Relaxed structures from a DFT study of the coincidence interface of Al3Sc(111) with Ta-terminated WC-type TaN(0001)

They can include metastable forms and reference structures, such as a clean host or a free molecule. Learned potentials proposed many of the starting structures, and made any amorphous part.

A slab (Al36N36Sc12Ta48), relaxed in r2SCAN with the first 24 atoms held:
132
Lattice="8.6688 5.0049 0 -8.6688 5.0049 0 0 0 31.2916" pbc="T T F"
N 0.003 0.002 23.849
N -4.332 2.504 23.849
N -1.442 2.504 23.849
N 1.448 2.504 23.849
N 4.337 2.504 23.849
N -5.776 5.007 23.849
N -2.887 5.007 23.849
N 0.003 5.007 23.849
N 2.893 5.007 23.849
N 5.782 5.007 23.849
N -1.442 7.509 23.849
N 1.448 7.509 23.849
Ta -1.442 0.836 25.292
Ta 1.448 0.836 25.292
Ta -5.776 3.339 25.292
Ta -2.887 3.339 25.292
Ta 0.003 3.339 25.292
Ta 2.893 3.339 25.292
Ta 5.782 3.339 25.292
Ta -4.332 5.841 25.292
Ta -1.442 5.841 25.292
Ta 1.448 5.841 25.292
Ta 4.337 5.841 25.292
Ta 0.003 8.344 25.292
Al 0.003 1.691 6.959
Al -7.203 4.162 6.959
Al -4.349 4.162 6.959
Al -1.424 4.162 6.959
Al 1.43 4.162 6.959
Al 4.355 4.162 6.959
Al 7.209 4.162 6.959
Al -2.887 6.696 6.959
Al 2.893 6.696 6.959
Sc -2.887 1.67 7.12
Sc 2.893 1.67 7.12
Sc 0.003 6.675 7.12
Al -4.359 2.52 9.416
Al -1.414 2.52 9.416
Al 1.42 2.52 9.416
Al 4.365 2.52 9.416
Al -5.776 4.975 9.416
Al 0.003 4.975 9.416
Al 5.782 4.975 9.416
Al -1.47 7.525 9.416
Al 1.475 7.525 9.416
Sc 0.003 0.002 9.491
Sc -2.887 5.007 9.491
Sc 2.893 5.007 9.491
Al -1.426 0.827 11.807
Al 1.432 0.827 11.807
Al -2.887 3.357 11.807
Al 2.893 3.357 11.807
Al -4.315 5.832 11.807
Al -1.458 5.832 11.807
Al 1.464 5.832 11.807
Al 4.321 5.832 11.807
Al 0.003 8.362 11.807
Sc -5.776 3.339 11.861
Sc 0.003 3.339 11.861
Sc 5.782 3.339 11.861
Sc -2.887 1.67 14.111
Sc 2.893 1.67 14.111
Sc 0.003 6.675 14.111
Al 0.003 1.61 14.292
Al -7.273 4.203 14.292
Al -4.28 4.203 14.292
Al -1.494 4.203 14.292
Al 1.5 4.203 14.292
Al 4.286 4.203 14.292
Al 7.279 4.203 14.292
Al -2.887 6.615 14.292
Al 2.893 6.615 14.292
Ta -1.435 0.832 16.61
Ta 1.441 0.832 16.61
Ta -5.776 3.339 16.572
Ta -2.887 3.346 16.61
Ta 0.003 3.339 16.572
Ta 2.893 3.346 16.61
Ta 5.782 3.339 16.572
Ta -4.325 5.837 16.61
Ta -1.448 5.837 16.61
Ta 1.454 5.837 16.61
Ta 4.331 5.837 16.61
Ta 0.003 8.351 16.61
N 0.003 0.002 18.075
N -4.338 2.508 18.061
N -1.435 2.508 18.061
N 1.441 2.508 18.061
N 4.344 2.508 18.061
N -5.776 4.999 18.061
N -2.887 5.007 18.075
N 0.003 4.999 18.061
N 2.893 5.007 18.075
N 5.782 4.999 18.061
N -1.449 7.513 18.061
N 1.455 7.513 18.061
Ta -1.441 0.836 19.506
Ta 1.447 0.836 19.506
Ta -5.776 3.339 19.499
Ta -2.887 3.339 19.506
Ta 0.003 3.339 19.499
Ta 2.893 3.339 19.506
Ta 5.782 3.339 19.499
Ta -4.331 5.841 19.506
Ta -1.442 5.841 19.506
Ta 1.448 5.841 19.506
Ta 4.337 5.841 19.506
Ta 0.003 8.344 19.506
N 0.003 0.002 20.954
N -4.332 2.505 20.953
N -1.441 2.505 20.953
N 1.447 2.505 20.953
N 4.338 2.505 20.953
N -5.776 5.006 20.953
N -2.887 5.007 20.954
N 0.003 5.006 20.953
N 2.893 5.007 20.954
N 5.782 5.006 20.953
N -1.442 7.51 20.953
N 1.448 7.51 20.953
Ta -1.442 0.836 22.411
Ta 1.448 0.836 22.411
Ta -5.776 3.339 22.41
Ta -2.887 3.338 22.411
Ta 0.003 3.339 22.41
Ta 2.893 3.338 22.411
Ta 5.782 3.339 22.41
Ta -4.332 5.841 22.411
Ta -1.442 5.841 22.411
Ta 1.448 5.841 22.411
Ta 4.337 5.841 22.411
Ta 0.003 8.343 22.411

A periodic cell (Al54N36Sc18Ta48), relaxed in r2SCAN with the first 36 atoms held:
156
Lattice="8.6688 5.0049 0 -8.6688 5.0049 0 -2.8896 1.6683 25.4146" pbc="T T T"
Al -5.721 3.307 1.154
Al -2.945 3.307 1.154
Al 0.058 3.307 1.154
Al 2.835 3.307 1.154
Al -7.222 5.907 1.154
Al -1.443 5.907 1.154
Al 4.336 5.907 1.154
Al -2.831 8.312 1.154
Al -0.055 8.312 1.154
Sc -1.443 0.837 1.347
Sc -4.333 5.842 1.347
Sc 1.446 5.842 1.347
N -4.333 2.505 22.785
N -1.443 2.498 22.789
N -8.674 5.012 22.789
N -5.771 5.012 22.789
N -2.895 5.012 22.789
N 0.008 5.012 22.789
N 2.885 5.012 22.789
N -7.222 7.51 22.785
N -4.333 7.503 22.789
N -1.443 7.51 22.785
N 1.446 7.503 22.789
N -2.881 10.017 22.789
Ta -5.78 3.341 24.246
Ta -2.886 3.341 24.246
Ta -0.001 3.341 24.246
Ta -7.222 5.839 24.246
Ta -1.443 5.839 24.246
Ta 4.336 5.839 24.246
Ta -5.775 8.346 24.246
Ta -2.89 8.346 24.246
Ta 0.004 8.346 24.246
Ta -10.112 5.842 24.293
Ta -4.333 5.842 24.293
Ta 1.446 5.842 24.293
Al -2.908 1.683 3.631
Al 0.022 1.683 3.631
Sc -7.222 4.174 3.604
Al -4.333 4.151 3.631
Sc -1.443 4.174 3.604
Al 1.446 4.151 3.631
Sc 4.336 4.174 3.604
Al -5.797 6.688 3.631
Al -2.868 6.688 3.631
Al -0.018 6.688 3.631
Al 2.911 6.688 3.631
Al -1.443 9.156 3.631
Sc -4.333 2.505 5.978
Al -1.443 2.511 6
Sc 1.446 2.505 5.978
Al -8.663 5.005 6
Al -5.782 5.005 6
Al -2.883 5.005 6
Al -0.003 5.005 6
Al 2.896 5.005 6
Al 5.776 5.005 6
Al -4.333 7.516 6
Sc -1.443 7.51 5.978
Al 1.446 7.516 6
Sc -1.443 0.837 8.359
Al -5.778 3.34 8.359
Al -2.887 3.34 8.359
Al 0.001 3.34 8.359
Al 2.892 3.34 8.359
Al -7.222 5.841 8.359
Sc -4.333 5.842 8.359
Al -1.443 5.841 8.359
Sc 1.446 5.842 8.359
Al 4.336 5.841 8.359
Al -2.889 8.345 8.359
Al 0.002 8.345 8.359
Al -2.872 1.662 10.716
Al -0.014 1.662 10.716
Al -4.333 4.192 10.716
Al 1.446 4.192 10.716
Al -5.762 6.667 10.716
Al -2.904 6.667 10.716
Al 0.017 6.667 10.716
Al 2.876 6.667 10.716
Al -1.443 9.197 10.716
Sc -7.222 4.174 10.751
Sc -1.443 4.174 10.751
Sc 4.336 4.174 10.751
Sc -4.333 2.505 13
Sc -7.222 7.51 13
Sc -1.443 7.51 13
Al -1.443 2.54 13.228
Al -8.637 4.99 13.228
Al -5.808 4.99 13.228
Al -2.858 4.99 13.228
Al -0.028 4.99 13.228
Al 2.921 4.99 13.228
Al -4.333 7.545 13.228
Al 1.446 7.545 13.228
Al -2.918 9.995 13.228
Ta -10.112 5.842 15.475
Ta -4.333 5.842 15.475
Ta 1.446 5.842 15.475
Ta -5.778 3.34 15.562
Ta -2.888 3.34 15.562
Ta 0.001 3.34 15.562
Ta -7.222 5.841 15.562
Ta -1.443 5.841 15.562
Ta 4.336 5.841 15.562
Ta -5.777 8.345 15.562
Ta -2.888 8.345 15.562
Ta 0.002 8.345 15.562
N -4.333 2.505 17.024
N -1.443 2.501 17.008
N -8.671 5.01 17.008
N -5.773 5.01 17.008
N -2.892 5.01 17.008
N 0.006 5.01 17.008
N 2.887 5.01 17.008
N -7.222 7.51 17.024
N -4.333 7.506 17.008
N -1.443 7.51 17.024
N 1.446 7.506 17.008
N -2.884 10.015 17.008
Ta -5.777 3.339 18.449
Ta -2.888 3.339 18.449
Ta 0.002 3.339 18.449
Ta -10.112 5.842 18.44
Ta -7.222 5.842 18.449
Ta -4.333 5.842 18.44
Ta -1.443 5.842 18.449
Ta 1.446 5.842 18.44
Ta 4.336 5.842 18.449
Ta -5.778 8.344 18.449
Ta -2.888 8.344 18.449
Ta 0.001 8.344 18.449
N -4.333 2.505 19.901
N -1.443 2.502 19.899
N -8.67 5.009 19.899
N -5.775 5.009 19.899
N -2.891 5.009 19.899
N 0.004 5.009 19.899
N 2.889 5.009 19.899
N -7.222 7.51 19.901
N -4.333 7.507 19.899
N -1.443 7.51 19.901
N 1.446 7.507 19.899
N -2.885 10.014 19.899
Ta -5.778 3.339 21.35
Ta -2.888 3.339 21.35
Ta 0.002 3.339 21.35
Ta -10.112 5.842 21.355
Ta -7.222 5.842 21.35
Ta -4.333 5.842 21.355
Ta -1.443 5.842 21.35
Ta 1.446 5.842 21.355
Ta 4.336 5.842 21.35
Ta -5.777 8.344 21.35
Ta -2.888 8.344 21.35
Ta 0.002 8.344 21.35

A slab (Al54N36Sc18Ta48), relaxed in r2SCAN with the first 36 atoms held:
156
Lattice="8.6688 5.0049 0 -8.6688 5.0049 0 0 0 36.167" pbc="T T F"
N -0.005 0.007 13.814
N -4.333 2.506 13.81
N -1.443 2.498 13.814
N 1.446 2.506 13.81
N -5.771 5.012 13.814
N -2.895 5.012 13.814
N 0.008 5.012 13.814
N 2.885 5.012 13.814
N 5.787 5.012 13.814
N -4.333 7.503 13.814
N -1.443 7.511 13.81
N 1.446 7.503 13.814
Ta -1.443 0.838 15.318
Ta 1.446 0.835 15.27
Ta -5.78 3.341 15.27
Ta -2.886 3.341 15.27
Ta -0.001 3.341 15.27
Ta 2.894 3.341 15.27
Ta 5.778 3.341 15.27
Ta -4.333 5.842 15.318
Ta -1.443 5.84 15.27
Ta 1.446 5.842 15.318
Ta 4.336 5.84 15.27
Ta 0.004 8.346 15.27
Al -1.443 2.571 17.594
Al 4.336 2.571 17.594
Al -8.611 4.976 17.594
Al -5.834 4.976 17.594
Al -2.831 4.976 17.594
Al -0.055 4.976 17.594
Al 2.948 4.976 17.594
Al 5.724 4.976 17.594
Al 1.446 7.576 17.594
Sc -4.333 2.506 17.786
Sc 1.446 2.506 17.786
Sc -1.443 7.511 17.786
Ta -1.443 0.838 6.573
Ta 1.446 0.838 6.573
Ta -5.778 3.34 6.573
Ta -2.888 3.34 6.573
Ta 0.002 3.34 6.573
Ta 2.891 3.34 6.573
Ta 5.781 3.34 6.573
Ta -4.333 5.842 6.573
Ta -1.443 5.842 6.573
Ta 1.446 5.842 6.573
Ta 4.336 5.842 6.573
Ta 0.002 8.345 6.573
N 0.001 0.003 8.047
N -4.333 2.506 8.047
N -1.443 2.506 8.047
N 1.446 2.506 8.047
N 4.336 2.506 8.047
N -5.778 5.008 8.047
N -2.888 5.008 8.047
N 0.002 5.008 8.047
N 2.891 5.008 8.047
N 5.781 5.008 8.047
N -1.443 7.511 8.047
N 1.446 7.511 8.047
Ta -1.443 0.838 9.471
Ta 1.446 0.837 9.47
Ta -5.778 3.34 9.47
Ta -2.888 3.34 9.47
Ta 0.002 3.34 9.47
Ta 2.891 3.34 9.47
Ta 5.781 3.34 9.47
Ta -4.333 5.842 9.471
Ta -1.443 5.842 9.47
Ta 1.446 5.842 9.471
Ta 4.336 5.842 9.47
Ta 0.002 8.345 9.47
N 0.001 0.004 10.926
N -4.333 2.506 10.925
N -1.443 2.505 10.926
N 1.446 2.506 10.925
N 4.336 2.505 10.926
N -5.777 5.009 10.926
N -2.889 5.009 10.926
N 0.002 5.009 10.926
N 2.89 5.009 10.926
N 5.782 5.009 10.926
N -1.443 7.511 10.925
N 1.446 7.51 10.926
Ta -1.443 0.838 12.381
Ta 1.446 0.838 12.375
Ta -5.778 3.34 12.375
Ta -2.888 3.34 12.375
Ta 0.002 3.34 12.375
Ta 2.891 3.34 12.375
Ta 5.781 3.34 12.375
Ta -4.333 5.842 12.381
Ta -1.443 5.843 12.375
Ta 1.446 5.842 12.381
Ta 4.336 5.843 12.375
Ta 0.001 8.345 12.375
Sc -1.443 0.838 20.035
Sc -4.333 5.842 20.035
Sc 1.446 5.842 20.035
Al -5.796 3.351 20.075
Al -2.87 3.351 20.075
Al -0.017 3.351 20.075
Al 2.91 3.351 20.075
Al 5.762 3.351 20.075
Al -7.222 5.821 20.075
Al -1.443 5.821 20.075
Al 4.336 5.821 20.075
Al 0.02 8.356 20.075
Al -2.885 1.67 22.444
Al -0.002 1.67 22.444
Sc -7.222 4.174 22.422
Al -4.333 4.178 22.444
Sc -1.443 4.174 22.422
Al 1.446 4.178 22.444
Sc 4.336 4.174 22.422
Al 7.226 4.178 22.444
Al -5.774 6.675 22.444
Al -2.891 6.675 22.444
Al 0.005 6.675 22.444
Al 2.888 6.675 22.444
Al 0.002 0.003 24.806
Sc -4.333 2.506 24.817
Al -1.443 2.507 24.806
Sc 1.446 2.506 24.817
Al 4.336 2.507 24.806
Al -5.778 5.008 24.806
Al -2.887 5.008 24.806
Al 0.001 5.008 24.806
Al 2.892 5.008 24.806
Al 5.78 5.008 24.806
Sc -1.443 7.511 24.817
Al 1.446 7.512 24.806
Sc -1.443 0.838 27.143
Sc -4.333 5.842 27.143
Sc 1.446 5.842 27.143
Al 1.446 0.869 27.211
Al -5.751 3.324 27.211
Al -2.915 3.324 27.211
Al 0.028 3.324 27.211
Al 2.864 3.324 27.211
Al -1.443 5.874 27.211
Al 4.336 5.874 27.211
Al -2.861 8.329 27.211
Al -0.025 8.329 27.211
Sc -7.222 4.174 29.494
Sc -1.443 4.174 29.494
Sc 4.336 4.174 29.494
Al -2.913 1.686 29.672
Al 0.027 1.686 29.672
Al 2.866 1.686 29.672
Al -4.333 4.145 29.672
Al 1.446 4.145 29.672
Al -2.863 6.691 29.672
Al -0.024 6.691 29.672
Al 2.916 6.691 29.672
Al -1.443 9.15 29.672

A slab (Al54N36Sc18Ta48), relaxed in r2SCAN with the first 36 atoms held:
156
Lattice="8.6688 5.0049 0 -8.6688 5.0049 0 0 0 36.1658" pbc="T T F"
N -0.005 0.007 16.289
N -4.332 2.506 16.285
N -1.443 2.498 16.289
N 1.447 2.506 16.285
N -5.771 5.012 16.289
N -2.894 5.012 16.289
N 0.009 5.012 16.289
N 2.885 5.012 16.289
N 5.788 5.012 16.289
N -4.332 7.503 16.289
N -1.443 7.511 16.285
N 1.447 7.503 16.289
Ta 1.447 0.835 17.746
Ta -5.78 3.341 17.746
Ta -2.885 3.341 17.746
Ta 0 3.341 17.746
Ta 2.894 3.341 17.746
Ta 5.779 3.341 17.746
Ta -1.443 5.839 17.746
Ta 4.336 5.839 17.746
Ta 0.004 8.346 17.746
Ta -1.443 0.837 17.793
Ta -4.332 5.842 17.793
Ta 1.447 5.842 17.793
Al -1.443 2.571 20.069
Al 4.336 2.571 20.069
Al -8.61 4.975 20.069
Al -5.834 4.975 20.069
Al -2.831 4.975 20.069
Al -0.055 4.975 20.069
Al 2.948 4.975 20.069
Al 5.725 4.975 20.069
Al 1.447 7.576 20.069
Sc -4.332 2.506 20.261
Sc 1.447 2.506 20.261
Sc -1.443 7.511 20.261
Sc -4.332 2.506 6.482
Sc 1.447 2.506 6.482
Sc -1.443 7.511 6.482
Al -1.443 2.539 6.724
Al 4.336 2.539 6.724
Al -8.638 4.992 6.724
Al -5.806 4.992 6.724
Al -2.859 4.992 6.724
Al -0.027 4.992 6.724
Al 2.92 4.992 6.724
Al 5.752 4.991 6.724
Al 1.447 7.544 6.724
Ta -1.443 0.837 9.018
Ta -4.332 5.842 9.018
Ta 1.447 5.842 9.018
Ta -5.781 3.342 9.052
Ta -2.884 3.342 9.052
Ta -0.002 3.342 9.052
Ta 2.895 3.342 9.052
Ta 5.778 3.342 9.052
Ta -7.222 5.838 9.052
Ta -1.443 5.838 9.052
Ta 4.336 5.838 9.052
Ta 0.005 8.347 9.052
N 0.002 0.003 10.511
N -4.332 2.506 10.516
N -1.443 2.506 10.511
N 1.447 2.506 10.516
N 4.336 2.506 10.511
N -5.777 5.008 10.511
N -2.888 5.008 10.511
N 0.002 5.008 10.511
N 2.892 5.008 10.511
N 5.781 5.008 10.511
N -1.443 7.511 10.516
N 1.447 7.511 10.511
Ta -1.443 0.837 11.943
Ta 1.447 0.838 11.949
Ta -5.777 3.339 11.949
Ta -2.888 3.339 11.949
Ta 0.003 3.339 11.949
Ta 2.891 3.339 11.949
Ta 5.782 3.339 11.949
Ta -4.332 5.842 11.943
Ta -1.443 5.843 11.949
Ta 1.447 5.842 11.943
Ta 4.336 5.843 11.949
Ta 0.001 8.344 11.949
N 0 0.004 13.398
N -4.332 2.506 13.399
N -1.443 2.503 13.398
N 1.447 2.506 13.399
N 4.336 2.503 13.398
N -5.775 5.009 13.398
N -2.89 5.009 13.398
N 0.004 5.009 13.398
N 2.889 5.009 13.398
N 5.783 5.009 13.398
N -1.443 7.511 13.399
N 1.447 7.508 13.398
Ta -1.443 0.837 14.857
Ta 1.447 0.837 14.851
Ta -5.777 3.34 14.851
Ta -2.888 3.34 14.851
Ta 0.002 3.34 14.851
Ta 2.892 3.34 14.851
Ta 5.781 3.34 14.851
Ta -4.332 5.842 14.857
Ta -1.443 5.842 14.851
Ta 1.447 5.842 14.857
Ta 4.336 5.842 14.851
Ta 0.002 8.345 14.851
Sc -1.443 0.837 22.502
Al -5.796 3.35 22.549
Al -2.869 3.35 22.549
Al -0.017 3.35 22.549
Al 2.91 3.35 22.549
Al 5.763 3.35 22.549
Al -7.222 5.821 22.549
Sc -4.332 5.842 22.502
Al -1.443 5.821 22.549
Sc 1.447 5.842 22.502
Al 4.336 5.821 22.549
Al 0.02 8.355 22.549
Al -2.882 1.668 24.913
Al -0.004 1.668 24.913
Sc -7.222 4.174 24.901
Al -4.332 4.18 24.913
Sc -1.443 4.174 24.901
Al 1.447 4.18 24.913
Sc 4.336 4.174 24.901
Al 7.226 4.18 24.913
Al -5.772 6.673 24.913
Al -2.893 6.673 24.913
Al 0.007 6.673 24.913
Al 2.886 6.673 24.913
Sc -4.332 2.506 27.251
Al -1.443 2.533 27.308
Sc 1.447 2.506 27.251
Al 4.336 2.533 27.308
Al -8.643 4.994 27.308
Al -5.801 4.994 27.308
Al -2.864 4.994 27.308
Al -0.022 4.994 27.308
Al 2.915 4.994 27.308
Al 5.757 4.994 27.308
Sc -1.443 7.511 27.251
Al 1.447 7.538 27.308
Sc -1.443 0.837 29.596
Sc -4.332 5.842 29.596
Sc 1.447 5.842 29.596
Al -5.802 3.354 29.756
Al -2.863 3.354 29.756
Al -0.023 3.354 29.756
Al 2.917 3.354 29.756
Al 5.756 3.354 29.756
Al -7.222 5.813 29.756
Al -1.443 5.813 29.756
Al 4.336 5.813 29.756
Al 0.027 8.359 29.756

A slab (Al54N36Sc18Ta48, net moment 4.7 μB), relaxed in r2SCAN with the first 36 atoms held:
156
Lattice="8.6688 5.0049 0 -8.6688 5.0049 0 0 0 36.1658" pbc="T T F"
N -0.005 0.007 16.289
N -4.332 2.506 16.285
N -1.443 2.498 16.289
N 1.447 2.506 16.285
N -5.771 5.012 16.289
N -2.894 5.012 16.289
N 0.009 5.012 16.289
N 2.885 5.012 16.289
N 5.788 5.012 16.289
N -4.332 7.503 16.289
N -1.443 7.51 16.285
N 1.447 7.503 16.289
Ta 1.447 0.834 17.746
Ta -5.78 3.341 17.746
Ta -2.885 3.341 17.746
Ta 0 3.341 17.746
Ta 2.894 3.341 17.746
Ta 5.779 3.341 17.746
Ta -1.443 5.839 17.746
Ta 4.336 5.839 17.746
Ta 0.004 8.346 17.746
Ta -1.443 0.837 17.793
Ta -4.332 5.842 17.793
Ta 1.447 5.842 17.793
Al -1.443 2.571 20.069
Al 4.336 2.571 20.069
Al -8.61 4.975 20.069
Al -5.834 4.975 20.069
Al -2.831 4.975 20.069
Al -0.055 4.975 20.069
Al 2.948 4.975 20.069
Al 5.725 4.975 20.069
Al 1.447 7.576 20.069
Sc -4.332 2.506 20.261
Sc 1.447 2.506 20.261
Sc -1.443 7.51 20.261
Sc -4.332 2.506 6.475
Sc 1.447 2.506 6.475
Sc -1.443 7.51 6.475
Al -1.443 2.536 6.724
Al 4.336 2.536 6.724
Al -8.64 4.993 6.724
Al -5.804 4.993 6.724
Al -2.861 4.993 6.724
Al -0.025 4.993 6.724
Al 2.918 4.993 6.724
Al 5.754 4.993 6.724
Al 1.447 7.541 6.724
Ta -1.443 0.837 9.016
Ta -4.332 5.842 9.016
Ta 1.447 5.842 9.016
Ta 1.447 0.835 9.052
Ta -5.779 3.341 9.052
Ta -2.886 3.341 9.052
Ta 0 3.341 9.052
Ta 2.893 3.341 9.052
Ta 5.78 3.341 9.052
Ta -1.443 5.84 9.052
Ta 4.336 5.84 9.052
Ta 0.004 8.346 9.052
N 0.002 0.003 10.509
N -4.332 2.506 10.516
N -1.443 2.505 10.509
N 1.447 2.506 10.516
N 4.336 2.505 10.509
N -5.777 5.008 10.509
N -2.888 5.008 10.509
N 0.002 5.008 10.509
N 2.891 5.008 10.509
N 5.782 5.008 10.509
N -1.443 7.51 10.516
N 1.447 7.51 10.509
Ta -1.443 0.837 11.943
Ta 1.447 0.838 11.949
Ta -5.777 3.339 11.949
Ta -2.888 3.339 11.949
Ta 0.002 3.339 11.949
Ta 2.891 3.339 11.949
Ta 5.782 3.339 11.949
Ta -4.332 5.842 11.943
Ta -1.443 5.843 11.949
Ta 1.447 5.842 11.943
Ta 4.336 5.843 11.949
Ta 0.002 8.344 11.949
N 0 0.004 13.398
N -4.332 2.506 13.399
N -1.443 2.503 13.398
N 1.447 2.506 13.399
N 4.336 2.503 13.398
N -5.775 5.009 13.398
N -2.89 5.009 13.398
N 0.004 5.009 13.398
N 2.89 5.009 13.398
N 5.783 5.009 13.398
N -1.443 7.51 13.399
N 1.447 7.508 13.398
Ta -1.443 0.837 14.857
Ta 1.447 0.837 14.851
Ta -5.777 3.34 14.851
Ta -2.888 3.34 14.851
Ta 0.002 3.34 14.851
Ta 2.892 3.34 14.851
Ta 5.781 3.34 14.851
Ta -4.332 5.842 14.857
Ta -1.443 5.842 14.851
Ta 1.447 5.842 14.857
Ta 4.336 5.842 14.851
Ta 0.002 8.345 14.851
Sc -1.443 0.837 22.502
Al -5.796 3.35 22.549
Al -2.869 3.35 22.549
Al -0.017 3.35 22.549
Al 2.91 3.35 22.549
Al 5.763 3.35 22.549
Al -7.222 5.821 22.549
Sc -4.332 5.842 22.502
Al -1.443 5.821 22.549
Sc 1.447 5.842 22.502
Al 4.336 5.821 22.549
Al 0.021 8.355 22.549
Al -2.882 1.668 24.912
Al -0.004 1.668 24.912
Sc -7.222 4.174 24.901
Al -4.332 4.18 24.912
Sc -1.443 4.174 24.901
Al 1.447 4.18 24.912
Sc 4.336 4.174 24.901
Al 7.226 4.18 24.912
Al -5.772 6.673 24.912
Al -2.893 6.673 24.912
Al 0.007 6.673 24.912
Al 2.886 6.673 24.912
Sc -4.332 2.506 27.249
Sc 1.447 2.506 27.249
Sc -1.443 7.51 27.249
Al -1.443 2.533 27.308
Al 4.336 2.533 27.308
Al -8.643 4.994 27.308
Al -5.801 4.994 27.308
Al -2.864 4.994 27.308
Al -0.022 4.994 27.308
Al 2.915 4.994 27.308
Al 5.757 4.994 27.308
Al 1.447 7.538 27.308
Sc -1.443 0.837 29.598
Sc -4.332 5.842 29.598
Sc 1.447 5.842 29.598
Al -5.802 3.354 29.755
Al -2.863 3.354 29.755
Al -0.023 3.354 29.755
Al 2.917 3.354 29.755
Al 5.756 3.354 29.755
Al -7.222 5.813 29.755
Al -1.443 5.813 29.755
Al 4.336 5.813 29.755
Al 0.027 8.359 29.755
